Relaxed structures: amorphous Ge44Sb14Te24Se18

A learned potential made each cell by melting and quenching, and DFT then relaxed it at 0 K.

A cell of the glass, with its volume free (44 Ge, 14 Sb, 18 Se and 24 Te atoms), relaxed in r2SCAN+rVV10:
100
Lattice="14.2822 0 0 0 14.2822 0 0 0 14.2822" pbc="T T T"
Ge 0.102 1.633 0.133
Ge 12.034 0.864 0.175
Ge 13.231 7.373 0.202
Ge 4.897 11.06 0.521
Ge 9.171 8.228 0.66
Sb 9.115 10.891 0.752
Ge 1.112 8.363 0.906
Ge 2.623 4.224 1.083
Te 9.612 4.625 1.392
Se 1.194 0.083 1.629
Ge 11.385 7.916 1.742
Te 14.221 3.728 1.784
Ge 3.714 0.995 1.85
Sb 7.31 6.755 1.925
Te 2.753 6.677 2.136
Te 6.003 2.931 2.206
Te 5.419 9.131 2.379
Te 1.154 10.48 2.41
Te 5.029 12.903 2.43
Te 11.316 1.217 2.635
Se 11.671 9.991 2.778
Sb 7.469 10.964 3.192
Ge 11.977 12.889 3.155
Ge 8.527 2.841 3.332
Se 11.603 6.263 3.459
Ge 0.056 1.051 3.78
Sb 2.389 4.089 4.555
Se 13.879 13.132 4.699
Te 9.618 12.976 4.786
Se 8.078 4.509 5.129
Te 8.616 8.767 5.063
Se 6.807 0.819 5.264
Ge 11.168 7.757 5.254
Se 0.949 8.309 5.268
Se 14.259 4.745 5.431
Te 2.222 1.414 5.597
Sb 12.507 10.041 5.843
Sb 2.962 11.841 5.833
Sb 6.018 3.269 5.993
Te 4.699 7.709 6.066
Te 5.714 11.286 6.241
Ge 9.905 10.805 6.348
Ge 9.038 0.774 6.547
Te 12.117 2.061 6.633
Ge 0.998 6.44 6.739
Ge 2.583 9.34 6.689
Sb 3.411 5.251 7.013
Te 11.076 5.872 7.037
Ge 5.924 13.728 7.344
Ge 0.431 2.242 7.604
Te 12.317 12.834 7.973
Se 7.497 6.211 8.347
Ge 2.346 12.67 8.363
Se 8.167 13.382 8.383
Ge 12.603 9.155 8.464
Ge 0.325 14.116 8.531
Ge 5.756 7.82 8.564
Ge 9.014 10.031 8.602
Sb 6.574 2.557 8.907
Sb 10.406 7.713 9.027
Ge 11.345 2.31 9.148
Te 0.182 7.352 9.118
Te 3.646 2.184 9.208
Ge 2.49 8.876 9.186
Se 9.458 3.72 9.306
Ge 4.319 13.902 9.391
Sb 6.431 10.249 9.485
Se 1.611 10.965 9.938
Te 13.368 3.807 10.047
Ge 12.346 11.134 10.008
Ge 6.535 4.925 10.149
Te 4.254 6.425 10.291
Ge 8.008 0.485 10.492
Se 9.968 10.977 10.606
Ge 10.654 0.489 10.743
Se 0.475 13.918 11.025
Ge 11.402 6.509 11.349
Ge 12.507 13.128 11.509
Ge 6.832 8.984 11.832
Sb 1.496 2.175 12.092
Te 4.235 13.164 12.141
Ge 6.991 13.083 12.219
Ge 12.051 4.212 12.272
Ge 7.821 5.201 12.281
Se 12.884 8.239 12.293
Sb 9.037 7.54 12.352
Se 5.373 2.462 12.486
Ge 4.701 7.911 12.643
Ge 10.814 2.08 12.673
Te 1.92 5.056 12.805
Se 1.78 9.252 13.053
Ge 6.999 10.884 13.402
Ge 3.622 1.14 13.508
Ge 8.878 3.353 13.534
Ge 13.747 5.066 13.85
Te 5.797 5.753 13.974
Te 12.406 12.565 14.058
Ge 6.948 2.07 14.21
Sb 2.263 11.488 14.281
Se 7.764 14.138 14.265

A cell of the glass, with its volume free (44 Ge, 14 Sb, 18 Se and 24 Te atoms), relaxed in r2SCAN+rVV10:
100
Lattice="14.292 0 0 0 14.292 0 0 0 14.292" pbc="T T T"
Te 10.635 1.99 0.033
Ge 6.311 14.098 0.119
Te 3.519 2.7 0.196
Ge 12.369 14.103 0.431
Ge 3.82 5.644 0.684
Ge 12.275 8.096 0.689
Ge 4.84 12.149 0.702
Ge 11.717 4.267 0.827
Te 0.566 11.928 0.836
Sb 8.176 8.963 1.035
Ge 9.993 10.939 1.178
Sb 6.132 2.311 1.284
Te 8.547 13.28 1.603
Ge 13.911 1.322 1.829
Ge 2.158 1.141 1.908
Se 9.78 5.193 1.925
Ge 2.21 7.336 1.851
Se 3.762 9.209 1.85
Ge 2.746 12.956 1.882
Ge 10.248 7.628 2.112
Te 5.986 5.627 2.154
Ge 14.174 8.322 2.263
Se 13.454 3.656 2.378
Ge 6.425 12.038 2.618
Ge 14.246 10.702 3.189
Ge 7.131 9.807 3.299
Te 11.512 10.967 3.38
Ge 5.205 1.675 3.724
Ge 4.987 8.798 3.835
Se 2.866 2.207 3.955
Se 2.507 6.506 4.1
Te 13.468 14.234 4.077
Te 8.698 2.086 4.319
Ge 5.43 13.57 4.288
Sb 13.244 6.898 4.391
Ge 3.202 12.511 4.359
Ge 4.91 6.39 4.583
Sb 10.401 4.322 4.73
Sb 10.411 8.299 4.761
Te 8.358 6.209 5.052
Ge 0.542 4.827 5.319
Se 4.286 10.553 5.425
Te 8.352 10.138 5.505
Sb 6.389 3.158 5.596
Ge 11.669 1.272 5.825
Ge 0.953 1.262 5.961
Se 6.776 13.232 6.232
Te 13.686 9.007 6.32
Se 10.521 13.359 6.44
Te 2.045 13.146 6.591
Ge 13.079 12.664 6.926
Ge 2.807 9.018 7.011
Ge 6.578 1.053 7.285
Ge 13.024 4.776 7.307
Ge 4.307 5.145 7.278
Se 10.652 4.052 7.543
Te 1.656 6.24 7.455
Te 5.351 7.852 7.55
Ge 12.594 7.208 7.913
Te 13.303 0.889 8.022
Ge 8.888 5.895 8.02
Se 10.318 7.944 8.076
Te 2.442 2.689 8.279
Se 8.436 1.501 8.716
Ge 9.774 13.806 8.697
Se 4.77 0.544 8.814
Ge 5.281 10.272 8.995
Se 8.575 11.767 8.996
Ge 0.559 4.371 9.075
Te 12.611 11.119 9.122
Se 2.819 10.246 9.219
Te 5.802 4.492 9.484
Sb 1.685 13.564 9.983
Ge 4.198 2.529 10.386
Te 13.443 7.633 10.466
Sb 5.828 12.974 10.535
Ge 9.374 5.911 10.614
Ge 11.076 0.234 10.767
Se 12.564 3.624 10.908
Sb 3.474 7.535 10.943
Ge 1.21 5.929 10.96
Sb 14.191 11.735 11.345
Ge 11.709 5.822 11.388
Sb 10.267 9.464 11.37
Ge 8.261 11.39 11.475
Te 0.771 1.411 11.635
Te 5.912 9.442 11.634
Ge 10.597 2.537 11.653
Se 8.696 3.935 11.88
Sb 7.18 0.731 12.044
Sb 3.5 13.42 12.19
Se 8.749 7.536 12.328
Se 9.405 13.6 12.346
Ge 13.119 14.049 12.263
Te 4.765 5.469 12.505
Ge 4.06 10.88 12.902
Te 2.175 8.99 13.024
Te 0.724 5.177 13.431
Sb 11.858 10.409 13.613
Ge 12.568 6.043 13.656

A cell of the glass, with its volume free (44 Ge, 14 Sb, 18 Se and 24 Te atoms), relaxed in r2SCAN+rVV10:
100
Lattice="14.2403 0 0 0 14.2403 0 0 0 14.2403" pbc="T T T"
Se 1.334 10.905 0.029
Sb 11.964 11.517 0.041
Ge 13.621 3.133 0.099
Se 11.769 4.988 0.097
Te 11.302 1.101 0.234
Ge 1.496 4.678 0.512
Ge 4.993 1.667 0.813
Ge 2.56 8.986 0.9
Ge 5.145 8.667 1.013
Te 8.607 7.211 1.063
Ge 2.129 13.16 1.267
Se 4.647 6.277 1.903
Se 12.016 10.058 2.241
Te 9.137 3.429 2.323
Se 6.476 0.686 2.819
Ge 2.196 5.753 2.786
Se 13.559 13.858 2.816
Se 2.649 1.335 3.018
Ge 11.571 1.318 2.982
Te 13.197 3.565 3.034
Sb 11.682 6.554 3.135
Sb 9.67 8.923 3.086
Sb 7.504 11.005 3.083
Te 9.418 13.104 3.151
Sb 1.423 8.269 3.295
Te 3.996 11.853 3.31
Ge 7.097 2.842 3.917
Ge 4.477 0.153 4.077
Ge 9.598 5.24 4.138
Ge 5.117 6.485 4.27
Ge 0.882 0.43 4.499
Sb 12.059 11.824 4.454
Sb 7.684 7.101 4.72
Sb 4.538 3.901 4.858
Ge 3.55 8.305 5.06
Ge 0.303 2.779 5.152
Ge 2 4.615 5.269
Te 13.163 6.717 5.478
Se 0.134 10.923 5.513
Ge 4.412 10.6 5.591
Ge 9.311 14.043 5.646
Ge 8.518 2.103 5.873
Sb 7.146 10.239 5.89
Te 10.473 9.942 6.115
Ge 9.68 4.282 6.434
Se 11.489 13.79 6.605
Sb 4.759 0.09 6.763
Sb 1.044 13.393 6.899
Se 13.211 2.803 7.149
Ge 12.058 4.902 7.064
Se 2.563 1.406 7.208
Ge 5.874 4.166 7.16
Te 7.606 12.724 7.159
Ge 2.994 7.748 7.438
Ge 13.382 9.599 7.44
Ge 6.683 1.887 7.47
Sb 7.821 6.044 7.473
Ge 2.943 11.508 7.461
Ge 2.088 5.491 7.68
Ge 10.506 11.967 8.042
Ge 1.566 9.573 8.175
Te 5.277 7.952 8.824
Te 4.012 4.157 8.952
Te 12.755 6.387 9.201
Te 9.763 7.927 9.209
Te 12.934 11.603 9.357
Te 4.542 12.323 9.374
Se 7.396 1.093 9.613
Ge 0.855 5.47 9.855
Te 1.057 2.786 10.203
Se 7.598 10.222 10.444
Ge 10.524 10.646 10.532
Se 1.51 13.464 10.726
Te 1.216 9.409 10.785
Te 10.969 3.302 10.875
Te 7.472 4.772 10.895
Ge 4.861 6.06 10.985
Ge 5.213 9.703 10.979
Ge 5.912 2.327 11.115
Ge 2.308 6.96 11.45
Ge 9.31 6.761 11.468
Se 9.829 12.999 11.681
Ge 7.363 12.304 11.8
Ge 13.316 2.446 11.873
Ge 11.707 5.828 11.863
Sb 3.037 11.544 11.865
Ge 2.905 1.626 12.059
Sb 13.694 13.985 12.274
Te 11.298 9.247 12.775
Se 5.783 7.909 12.91
Ge 8.365 8.634 12.995
Te 3.66 4.066 13.329
Te 7.216 1.604 13.414
Ge 10.159 3.401 13.487
Ge 7.757 4.29 13.71
Te 0.914 7.132 13.784
Se 1.168 0.953 13.922
Se 7.709 10.923 13.957
Te 4.497 13.389 14.139
Ge 9.507 12.777 14.186

A cell of the glass, with its volume free (44 Ge, 14 Sb, 18 Se and 24 Te atoms), relaxed in r2SCAN+rVV10:
100
Lattice="14.2612 0 0 0 14.2612 0 0 0 14.2612" pbc="T T T"
Te 1.355 2.528 0.041
Ge 7.743 2.458 0.363
Ge 8.762 11.445 0.447
Te 5.31 3.552 0.578
Se 0.132 13.093 0.612
Ge 0.136 7.876 0.743
Te 2.782 7.936 0.844
Ge 12.446 2.899 1.091
Se 6.731 0.443 1.164
Ge 9.427 9.193 1.208
Ge 9.586 5.845 1.666
Ge 3.401 10.524 1.741
Ge 13.353 9.844 1.86
Te 9.719 3.22 2.113
Sb 7.37 7.548 2.066
Ge 8.283 13.165 2.155
Te 13.828 5.812 2.263
Ge 1.606 1.435 2.397
Te 3.594 14.04 2.853
Ge 1.167 10.513 3.048
Sb 13.506 0.259 3.08
Ge 11.513 6.728 3.094
Sb 11.175 9.385 3.313
Ge 3.149 7.012 3.461
Te 5 9.014 3.626
Se 6.783 11.931 3.596
Sb 10.061 0.15 3.719
Se 2.217 3.4 3.689
Sb 4.873 2.764 4.039
Se 5.632 5.263 4.449
Se 8.602 8.175 4.728
Te 1.143 8.458 4.789
Sb 0.205 12.305 4.751
Te 7.755 1.144 5.113
Se 10.297 12.284 5.21
Ge 2.364 13.835 5.194
Se 13.202 1.806 5.252
Sb 8.834 5.544 5.489
Te 11.641 6.004 5.711
Ge 7.917 11.803 5.718
Ge 3.222 10.062 5.892
Sb 1.435 1.961 6.237
Se 4.195 12.689 6.351
Ge 7.481 9.436 6.484
Se 4.364 2.502 6.613
Ge 5.144 8.543 6.618
Ge 9.089 2.88 6.653
Ge 5.02 6.014 6.708
Ge 11.453 8.717 6.742
Sb 12.431 13.611 7.132
Ge 7.272 13.605 7.368
Te 2.496 5.709 7.64
Ge 13.995 10.47 7.991
Ge 8.555 6.239 8.115
Ge 5.627 1.165 8.247
Te 10.933 1.561 8.238
Se 2.14 9.828 8.195
Te 0.86 0.001 8.422
Se 13.16 8.255 8.443
Sb 9.18 8.787 8.434
Se 7.576 2.8 8.569
Ge 3.996 13.321 8.765
Ge 6.264 5.539 8.987
Te 10.942 11.972 9.005
Ge 9.174 13.96 9.009
Te 5.345 8.077 9.432
Te 6.246 11.807 9.428
Ge 3.929 4.65 9.62
Se 14.066 3.69 9.661
Te 10.604 5.544 9.688
Ge 2.652 7.848 10.091
Ge 2.676 11.518 10.051
Te 3.901 2.165 10.387
Ge 1.084 1.854 10.512
Te 14.257 11.683 10.527
Ge 11.956 3.117 10.898
Ge 8.233 8.952 11.133
Sb 7.225 4.5 11.348
Ge 8.676 13.968 11.488
Ge 8.97 6.478 11.619
Se 10.628 9.682 11.701
Se 3.68 9.886 11.655
Se 12.719 0.741 11.883
Te 3.03 5.67 11.937
Ge 6.35 13.048 11.931
Te 14.157 7.774 12.346
Sb 9.225 2.19 12.351
Te 3.317 13.482 12.441
Ge 0.296 10.33 12.7
Ge 0.755 0.316 12.867
Sb 10.614 12.169 12.933
Ge 5.469 5.47 13.027
Te 12.538 4.634 13.199
Ge 2.597 11.052 13.532
Se 6.674 11.225 13.53
Ge 10.461 6.25 13.612
Te 6.196 7.873 13.657
Ge 11.269 8.595 13.846
Sb 11.183 0.809 14.036
Ge 12.888 11.269 14.204

A cell of the glass, with its volume free (44 Ge, 14 Sb, 18 Se and 24 Te atoms), relaxed in r2SCAN+rVV10:
100
Lattice="14.2234 0 0 0 14.2234 0 0 0 14.2234" pbc="T T T"
Te 4.768 12.943 0.251
Te 6.364 3.76 0.429
Ge 9.536 13.119 0.658
Sb 10.272 10.522 0.755
Te 13.393 12.711 1.006
Ge 11.558 0.372 1.119
Se 11.738 7.313 1.106
Te 0.944 8.955 1.37
Ge 8.284 5.303 1.511
Sb 7.659 9.529 1.528
Ge 3.484 9.363 1.567
Ge 10.335 3.844 1.667
Ge 2.186 0.568 1.83
Sb 3.262 5.137 1.874
Sb 13.157 5.273 2.131
Sb 7.589 13.982 2.29
Ge 4.047 11.625 2.368
Se 8.762 2.121 2.625
Ge 1.182 6.647 2.593
Te 0.439 2.221 3.021
Te 4.857 7.722 3.086
Te 4.46 1.547 3.182
Sb 12.941 11.408 3.485
Ge 11.139 0.946 3.673
Se 10.3 11.109 3.652
Te 7.944 6.544 3.771
Se 5.986 11.5 3.781
Te 2.136 12.609 3.823
Ge 2.694 3.397 4.125
Ge 9.44 13.336 4.128
Ge 12.609 5.12 4.763
Ge 10.882 3.324 4.905
Te 11.793 7.629 4.98
Sb 2.04 6.931 5.129
Ge 5.211 9.546 5.055
Te 13.034 13.679 5.071
Ge 4.106 13.981 5.297
Ge 8.987 4.842 5.464
Se 4.96 4.723 5.737
Se 6.99 1.289 5.771
Te 0.625 9.243 5.81
Sb 0.624 4.644 6.143
Ge 6.974 3.601 6.247
Te 7.573 9.098 6.203
Se 9.125 12.775 6.409
Te 2.071 1.123 6.468
Sb 3.067 10.513 6.625
Ge 8.918 0.791 7.166
Ge 10.728 2.576 7.266
Se 12.924 1.7 7.413
Ge 11.735 7.154 7.562
Ge 9.533 5.945 7.696
Ge 7.286 7.121 7.982
Ge 5.194 5.482 8.152
Ge 13.783 5.895 8.192
Sb 0.025 12.191 8.241
Te 3.48 8.135 8.284
Se 5.873 11.206 8.499
Se 6.809 3.613 8.654
Ge 2.949 1.262 8.932
Te 11.577 12.401 8.929
Ge 5.512 0.938 9.14
Ge 10.294 4.093 9.234
Ge 1.03 7.616 9.32
Se 11.731 8.815 9.285
Se 8.306 0.308 9.388
Se 2.359 3.578 9.479
Ge 14 9.761 9.497
Ge 13.435 1.983 9.737
Ge 8.305 10.518 9.726
Ge 0.934 0.083 9.888
Ge 12.784 4.383 9.873
Se 7.367 8.23 10.162
Ge 4.923 9.616 10.241
Ge 5.2 12.828 10.252
Se 2.978 11.674 10.409
Ge 9.183 2.31 10.752
Se 11.449 0.996 10.912
Te 5.108 5.825 11.356
Ge 3.453 3.77 11.611
Ge 6.998 11.641 11.632
Te 5.273 1.764 11.717
Te 1.487 6.832 11.785
Sb 11.985 12.034 11.763
Ge 7.09 3.879 11.949
Se 13.99 10.25 11.896
Ge 13.565 5.365 12.032
Te 10.184 9.876 12.107
Te 8.612 13.61 12.515
Te 0.917 14.191 12.477
Ge 1.984 11.665 12.72
Sb 11.324 6.613 12.863
Ge 12.305 1.713 13.219
Te 10.401 3.759 13.215
Se 4.334 9.151 13.529
Ge 6.164 10.761 13.803
Te 7.98 7.317 13.933
Sb 14.06 3.61 14
Ge 5.281 6.369 14.092
Sb 2.625 3.115 14.155

A cell of the glass, with its volume free (44 Ge, 14 Sb, 18 Se and 24 Te atoms), relaxed in r2SCAN+rVV10:
100
Lattice="14.353 0 0 0 14.353 0 0 0 14.353" pbc="T T T"
Ge 8.965 1.031 0.079
Ge 9.282 12.921 0.145
Te 6.589 2.135 0.252
Sb 13.462 6.774 0.685
Se 5.961 12.071 0.801
Sb 3.121 1.467 0.926
Sb 4.219 8.288 0.89
Te 12.378 9.53 0.884
Ge 12.14 3.479 1.147
Ge 2.845 4.158 1.178
Sb 5.167 5.549 1.336
Se 0.537 1.311 1.435
Ge 0.581 10.132 1.413
Ge 6.45 9.9 1.777
Ge 10.412 1.909 1.953
Se 0.524 12.352 2.258
Sb 9.723 6.246 2.53
Ge 2.277 8.718 2.717
Ge 9.337 12.925 2.654
Sb 6.981 14.204 3.111
Ge 13.424 4.183 3.248
Ge 1.532 4.646 3.19
Te 9.095 10.331 3.181
Te 8.954 3.67 3.328
Sb 11.558 14.258 3.381
Te 3.527 0.88 3.651
Te 12.172 6.423 3.918
Ge 2.005 6.826 4.243
Se 2.903 10.349 4.426
Ge 0.78 11.507 4.464
Se 5.893 8.068 4.632
Ge 2.787 3.166 4.73
Te 5.747 12.307 4.724
Te 13.252 9.676 4.785
Se 7.645 1.259 5.289
Sb 5.242 4.137 5.324
Ge 13.154 2.889 5.391
Ge 7.846 10.932 5.401
Ge 4.186 6.569 5.51
Ge 11.073 1.444 5.555
Se 0.851 13.248 6.028
Sb 0.221 7.547 6.139
Se 9.535 12.225 6.422
Te 9.441 7.629 6.524
Ge 7.13 8.85 6.545
Ge 12.876 12.582 6.591
Te 1.119 2.679 6.659
Sb 9.664 3.624 6.786
Sb 1.965 9.628 7.123
Ge 6.755 14.255 7.076
Se 12.257 4.419 7.159
Te 4.192 0.702 7.423
Se 12.202 0.483 7.537
Ge 3.716 7.694 7.639
Se 4.673 11.27 7.963
Sb 11.065 9.86 8.06
Sb 5.129 3.685 8.283
Ge 9.212 5.778 8.489
Ge 5.587 9.062 8.501
Ge 7.112 1.796 8.619
Ge 8.267 12.607 8.553
Se 9.413 2.33 9.09
Te 12.689 7.817 9.063
Ge 12.384 2.891 9.335
Te 6.735 5.95 9.335
Te 12.75 11.991 9.336
Ge 10.621 13.869 9.285
Te 2.661 6.106 9.423
Ge 1.937 13.791 9.83
Ge 3.348 11.669 9.95
Se 1.773 9.736 9.997
Se 0.403 2.463 10.077
Ge 4.141 0.598 10.159
Te 9.196 10.115 10.235
Ge 10.682 6.686 10.308
Te 6.702 0.206 10.776
Ge 5.584 8.984 10.988
Ge 3.275 8.032 11.099
Te 12.165 4.755 11.255
Te 3.947 2.843 11.483
Ge 11.435 0.413 11.607
Se 4.813 11.133 11.749
Ge 0.165 11.204 11.761
Ge 13.787 1.318 11.903
Ge 6.646 3.056 12.046
Ge 10.108 8.346 12.101
Ge 7.458 7.67 12.226
Te 14.003 7.518 12.308
Ge 12.402 9.752 12.543
Te 1.214 13.795 12.476
Se 10.004 2.124 12.564
Te 5.577 5.683 12.892
Ge 7.543 11.494 13.284
Ge 2.166 8.057 13.351
Te 1.219 4.631 13.537
Te 11.743 13.002 13.558
Se 1.839 10.495 13.714
Ge 13.918 2.603 14.051
Sb 10.912 5.56 14.348
Se 8.014 9.138 14.276
